Relaxed crystal structures

CdAl2Te4 (I-4), relaxed in HSE06:
{"group": "I-4", "cell": {"a": 6.248, "c": 11.841}, "sites": [["Cd", "2a", 0, 0, 0], ["Al", "2b", 0, 0, 0.5], ["Al", "2c", 0, 0.5, 0.25], ["Te", "8g", 0.2706, 0.2594, 0.1365]]}

KAlTe2 (I-42d), relaxed in HSE06:
{"group": "I-42d", "cell": {"a": 7.818, "c": 9.635}, "sites": [["K", "4a", 0, 0, 0], ["Al", "4b", 0, 0, 0.5], ["Te", "8d", 0.3384, 0.25, 0.125]]}

NaLiAl2Te4 (I-4), relaxed in HSE06:
{"group": "I-4", "cell": {"a": 6.742, "c": 11.361}, "sites": [["Li", "2a", 0, 0, 0], ["Al", "2b", 0, 0, 0.5], ["Na", "2c", 0, 0.5, 0.25], ["Al", "2d", 0, 0.5, 0.75], ["Te", "8g", 0.2901, 0.2385, 0.118]]}

KNaAl2Te4 (I-4), relaxed in HSE06:
{"group": "I-4", "cell": {"a": 7.517, "c": 10.052}, "sites": [["Na", "2a", 0, 0, 0], ["Al", "2b", 0, 0, 0.5], ["K", "2c", 0, 0.5, 0.25], ["Al", "2d", 0, 0.5, 0.75], ["Te", "8g", 0.3248, 0.2389, 0.1145]]}
